Relaxed structures: amorphous Co64B15Fe15Y6

A learned potential made each cell by melting and quenching, and DFT then relaxed it at 0 K.

A cell of the glass, with its volume free (B15Co63Fe15Y6), relaxed in r2SCAN:
99
Lattice="10.3758 0 0 0 10.3758 0 0 0 10.3758" pbc="T T T"
Co 9.894 9.083 0.113
Co 1.534 10.179 0.068
Fe 7.548 1.832 0.22
Co 5.099 4.683 0.327
Fe 2.517 7.866 0.278
Co 3.775 0.721 0.442
Co 1.293 2.145 0.419
Co 0.462 6.935 0.351
Fe 0.832 4.643 0.535
Co 9.462 3.092 0.552
Fe 5.249 2.532 0.898
Co 7.266 8.414 0.93
Co 4.664 8.525 0.892
Co 6.07 0.175 1.272
Co 2.836 5.534 1.296
Co 6.846 5.978 1.33
B 4.718 6.508 1.29
B 2.896 9.406 1.634
Co 2.978 3.141 1.727
Co 7.389 3.707 1.661
Co 9.143 5.444 1.712
B 9.521 7.884 1.665
Co 0.992 8.917 2.19
Y 8.963 0.25 2.267
B 6.599 1.864 2.307
Fe 2.17 0.805 2.449
Fe 0.735 6.574 2.605
Co 3.112 7.497 2.68
B 6.562 9.148 2.734
Co 4.491 1.621 2.917
Y 0.403 3.278 2.897
Co 5.68 7.337 2.854
Co 8.169 7.72 3.069
Co 4.41 9.602 3.051
Y 4.989 4.503 3.22
Co 7.551 5.565 3.576
Co 6.399 0.505 3.734
Fe 2.416 5.216 3.676
Co 10.208 8.371 4.232
B 3.232 0.683 4.275
Co 2.309 9.235 4.314
Y 7.61 2.97 4.446
Co 0.619 0.671 4.503
Co 2.679 2.672 4.452
Fe 9.847 5.588 4.465
Co 6.353 8.636 4.704
B 5.992 6.523 4.771
Co 4.074 7.346 4.765
Co 1.695 7.026 4.918
Co 8.471 9.753 5.027
Co 4.727 1.878 5.286
Fe 7.976 7.119 5.408
Fe 10.269 2.996 5.494
Fe 4.624 9.855 5.508
B 9.285 1.142 5.571
Co 1.537 4.572 5.719
Co 4.063 5.109 5.787
Co 6.807 0.823 6.014
B 1.755 2.536 6.236
Co 6.603 5.13 6.151
Fe 2.582 0.591 6.336
B 9.05 8.496 6.424
Co 0.595 9.289 6.355
Co 10.313 6.877 6.498
Co 8.938 4.872 6.554
Co 2.877 8.506 6.609
Co 5.428 7.212 6.759
Co 5.874 3.103 6.865
Co 0.419 1.251 7.03
Co 8.529 2.53 6.985
Co 3.404 3.203 7.115
Co 2.383 6.251 7.069
Co 6.924 9.076 7.244
Fe 8.851 0.124 7.403
B 4.683 9.087 7.444
Co 4.78 0.804 7.608
Co 7.852 6.754 7.723
Fe 4.632 5.14 8.186
Co 6.981 1.436 8.31
Y 0.536 3.626 8.287
B 0.996 10.165 8.312
Co 9.361 8.481 8.375
Co 1.334 8.107 8.505
Co 10.111 6.151 8.627
Co 3.889 7.54 8.601
Co 2.364 1.53 8.676
Co 3.155 9.74 8.753
Co 4.888 2.726 8.984
Y 7.491 4.346 9.119
B 7.38 8.192 9.127
Co 2.118 5.864 9.275
Fe 5.591 9.368 9.309
Co 9.927 1.036 9.47
Co 5.956 6.885 9.705
Co 7.867 10.088 9.7
B 5.654 0.994 9.802
Co 3.025 3.76 9.827
B 3.964 6.216 10.09
Co 8.535 6.842 10.179

A cell of the glass, with its volume free (B15Co65Fe15Y6), relaxed in r2SCAN:
101
Lattice="10.4383 0 0 0 10.4383 0 0 0 10.4383" pbc="T T T"
Co 6.267 1.654 0.03
Fe 0.679 7.263 0.115
Y 3.294 5.7 0.2
Co 4.008 2.81 0.363
Fe 0.177 9.612 0.406
B 0.223 1.277 0.527
Co 6.962 7.802 0.652
Fe 1.391 3.508 0.898
B 8.178 9.633 0.936
Co 5.793 9.743 1.27
B 5.572 3.114 1.543
Co 7.53 3.171 1.46
Co 9.227 7.787 1.484
B 3.171 1.351 1.565
Co 9.69 2.639 1.589
Co 5.956 5.114 1.733
Y 2.552 9.074 1.848
Co 0.928 5.732 1.941
Fe 4.955 7.566 1.914
Co 7.468 0.914 2.149
Co 4.995 1.294 2.143
Co 9.73 0.206 2.254
Co 1.366 1.452 2.259
Co 7.66 9.103 2.866
Y 8.729 5.001 3.138
B 4.768 5.891 3.135
Y 3.585 3.564 3.244
Co 6.787 6.951 3.164
Co 10.309 8.261 3.35
Co 0.697 3.687 3.362
Co 2.734 6.355 3.448
Co 6.414 2.826 3.473
Co 3.207 0.709 3.643
Co 5.16 9.6 3.554
B 0.169 1.624 3.848
Co 8.716 2.065 3.83
B 5.046 1.384 4.121
Co 1.041 10.232 4.098
B 1.585 7.865 4.165
Co 6.158 4.945 4.404
Co 9.115 10.163 4.439
Co 4.76 7.303 4.51
B 6.613 8.486 4.53
Co 0.37 6.218 4.594
Co 6.784 0.567 4.682
Fe 8.601 7.497 4.73
Co 3.101 8.953 4.714
Fe 1.871 2.106 5.045
Co 1.891 4.568 5.391
Co 10.046 3.64 5.457
B 2.312 0.12 5.636
Co 7.762 2.957 5.7
Co 4.247 5.208 5.734
Co 5.425 2.778 5.785
Co 4.271 0.693 5.875
Co 8.4 5.34 5.857
Co 2.527 6.844 5.878
B 8.377 0.716 6.038
Fe 0.02 1.101 6.016
Fe 6.487 6.824 6.016
Co 5.393 9.069 6.077
Co 7.716 9.112 6.154
B 6.355 4.559 6.355
Y 0.352 8.684 6.41
Co 3.31 3.022 6.617
Co 0.286 5.739 6.929
Co 6.606 0.791 7.079
Fe 3.215 8.948 7.06
Co 0.912 3.148 7.315
Co 8.628 7.065 7.489
Co 2.46 0.896 7.575
Co 8.978 1.948 7.628
Co 2.584 5.167 7.592
Co 4.466 6.908 7.659
Co 6.779 3.109 7.938
Co 9.18 4.26 7.873
Co 4.798 4.464 7.939
Co 6.948 5.539 7.996
Co 8.714 10.059 7.972
Co 6.6 8.129 8.174
Co 4.819 10.057 8.19
Co 4.711 1.981 8.352
Co 1.959 7.29 8.378
B 10.336 7.035 8.597
Fe 0.367 0.56 8.673
B 7.424 1.269 8.837
Fe 2.572 3.139 8.986
B 0.411 8.7 9.012
Co 0.845 5.089 9.223
Fe 2.321 9.487 9.293
Co 0.034 2.819 9.535
Fe 8.855 8.425 9.613
Co 6.801 9.901 9.595
Co 8.185 3.012 9.74
Co 5.774 6.387 9.775
Fe 4.592 8.448 9.914
Fe 5.951 4.039 10.031
Co 4.225 0.437 10.264
Co 8.793 0.8 10.306
Co 2.056 1.217 10.32
Y 8.705 5.53 10.334

A cell of the glass, with its volume free (B15Co63Fe15Y6), relaxed in r2SCAN:
99
Lattice="10.3668 0 0 0 10.3668 0 0 0 10.3668" pbc="T T T"
Co 0.434 2.459 0.114
Fe 6.604 2.802 0.25
Co 9.224 7.528 0.236
Co 2.623 3.608 0.422
Fe 0.117 0.133 0.473
B 8.876 1.687 0.625
Co 5.042 4.645 0.612
Co 4.287 7.171 0.592
Co 5.253 1 1.011
Fe 6.761 7.076 0.987
B 4.299 2.758 1.22
Co 2.482 1.347 1.285
Co 8.683 3.498 1.355
Co 2.466 5.631 1.473
Co 6.249 9.318 1.472
Co 3.773 9.664 1.641
B 8.796 6.306 1.796
Co 0.397 7.037 2.01
Co 7.424 1.299 2.165
Co 1.074 3.545 2.211
Co 2.662 7.749 2.327
Co 1.355 9.781 2.308
Co 10.037 1.576 2.406
Co 7.284 5.099 2.444
B 4.872 8.047 2.399
Y 8.855 9.103 2.402
Fe 5.928 3.147 2.532
Fe 4.681 5.814 2.613
Co 3.428 3.734 2.838
Co 9.761 4.813 2.95
Co 4.174 1.396 3.108
Fe 1.804 1.619 3.595
Co 5.57 9.855 3.593
Co 8.186 3.084 3.667
Co 1.743 5.776 3.739
Co 9.47 6.763 4.011
Co 3.023 9.722 3.995
Fe 8.511 0.73 4.172
B 1.785 3.781 4.156
Y 6.604 7.194 4.223
Co 3.82 7.387 4.181
Co 1.123 8.11 4.182
B 4.827 2.972 4.328
Co 0.387 0.057 4.464
Fe 6.389 1.632 4.587
Co 6.332 4.273 4.594
Co 10.305 2.929 4.651
Fe 4.048 4.957 5
Co 3.106 2.638 5.134
Fe 8.6 4.927 5.238
Co 9.414 8.742 5.358
Co 4.347 0.675 5.497
Co 7.094 9.646 5.66
Co 4.474 8.769 5.801
Co 0.284 6.448 5.947
Co 1.741 4.528 6.044
Co 2.629 6.786 5.983
B 4.659 6.724 6.166
Co 8.213 6.966 6.368
B 6.207 0.942 6.503
Fe 1.24 2.14 6.465
Co 5.168 2.979 6.471
Co 7.528 3.357 6.638
Co 6.202 5.45 6.611
Y 9.01 1.045 6.793
Y 1.766 9.374 6.781
B 3.183 3.377 6.944
Co 9.994 4.145 7.128
Co 6.104 7.883 7.185
B 8.359 8.76 7.196
Co 3.912 5.146 7.422
Co 3.255 1.506 7.587
Co 4.754 10.13 7.659
Co 1.632 6.117 7.92
Co 8.137 5.269 7.982
Co 9.937 7.295 8.004
Co 3.857 7.628 8.1
Fe 6.507 1.902 8.241
Fe 6.97 9.894 8.176
B 0.024 2.628 8.422
Co 1.894 3.489 8.476
Co 6.01 4.133 8.603
Co 1.026 0.873 8.665
Co 7.663 7.472 8.86
Fe 9.399 9.389 8.977
Co 8.503 3.052 9.104
Co 5.601 6.315 9.1
B 9.48 1.243 9.345
B 5.47 0.659 9.449
Co 4.404 2.504 9.545
Co 3.455 0.117 9.63
B 2.421 1.895 9.601
Co 3.218 5.545 9.557
Fe 5.37 8.821 9.702
Y 1.732 8.23 10.037
Y 0.076 5.131 10.052
Co 7.552 0.493 10.184
Co 7.525 5.141 10.305
B 7.603 8.872 10.294

A cell of the glass, with its volume free (B15Co65Fe15Y6), relaxed in r2SCAN:
101
Lattice="10.4455 0 0 0 10.4455 0 0 0 10.4455" pbc="T T T"
Fe 8.282 5.201 0.032
Co 10.224 8.408 0.152
Y 3.434 0.782 0.415
Co 7.447 3.152 0.375
Co 7.632 9.046 0.398
B 1.715 2.857 0.527
B 9.464 1.955 0.606
Co 2.125 6.792 0.612
Fe 5.098 8.735 0.649
B 8.343 7.166 0.79
Co 10.169 6.155 1.032
Fe 5.119 3.097 1.094
B 5.095 6.679 1.216
Co 6.349 0.742 1.381
Co 3.785 5.204 1.502
Co 9.067 0.157 1.597
Co 1.359 4.608 1.618
Co 0.679 1.767 1.82
B 8.111 1.887 1.768
Co 6.275 5.116 1.789
Co 0.883 9.789 1.822
Co 9.248 3.77 1.963
B 0.888 7.639 2.061
Co 6.661 7.633 2.233
Fe 2.963 3.003 2.319
Co 2.843 8.566 2.286
Fe 9.223 8.186 2.367
B 7.33 9.528 2.441
Co 8.362 5.846 2.537
B 2.171 6.384 2.545
Co 6.88 3.068 2.827
Co 5.169 9.554 2.97
Co 4.709 1.656 3.055
Co 4.342 6.925 3.097
Fe 2.543 0.422 3.321
Co 0.287 6.218 3.533
Co 9.057 1.931 3.577
Co 4.945 4.229 3.62
Fe 6.974 0.792 3.688
Co 2.864 5.026 3.883
Co 9.032 9.967 3.873
Co 0.643 8.72 3.962
Y 0.713 3.481 4.103
Co 6.578 6.229 4.126
Co 8.442 4.529 4.416
Co 0.489 0.62 4.51
B 5.389 7.933 4.534
Co 7.091 8.899 4.545
Fe 2.289 7.191 4.584
Co 8.893 7.319 4.566
Fe 3.62 9.116 4.726
B 5.303 2.594 4.765
Co 5.159 0.501 5.187
Co 7.379 2.65 5.171
Co 4.381 6.571 5.719
Co 6.214 4.643 5.809
Co 9.57 2.089 5.911
Co 3.96 4.112 5.937
B 6.429 7.238 5.88
Co 10.07 5.091 5.984
Co 9.596 9.393 6.02
Co 1.668 9.529 5.982
Y 2.691 1.775 6.063
Fe 0.311 7.355 6.112
Fe 1.943 5.305 6.193
Co 8.04 6.019 6.253
Co 5.326 8.84 6.498
Co 5.602 2.484 6.737
B 3.598 9.832 6.765
Y 7.402 0.465 6.897
Co 7.939 8.151 6.986
Fe 2.7 7.76 7.21
Co 0.218 0.589 7.312
Co 0.45 3.428 7.299
B 4.721 7.336 7.727
B 2.354 3.94 7.797
B 5.465 4.16 7.775
Co 4.661 0.694 7.851
Y 8.089 3.881 7.94
Fe 3.8 5.439 7.897
Co 6.254 6.09 7.888
Co 0.558 8.738 8.135
Co 2.272 10.438 8.283
Co 3.979 2.957 8.462
Co 6.404 8.348 8.696
Co 9.667 1.932 8.783
Y 0.746 5.937 8.792
Co 4.123 9.043 8.766
Fe 8.979 9.635 8.824
Co 1.669 2.287 8.945
Co 8.61 7.245 9.115
Co 5.993 2.205 9.269
Co 6.018 10.37 9.572
Fe 4.098 6.802 9.746
Co 5.477 4.659 9.798
Co 8.018 0.971 10.012
Co 2.819 4.233 10.035
Co 2.113 8.764 9.955
Co 0.408 0.327 10.058
Co 10.355 3.611 10.309
Co 6.573 6.786 10.358
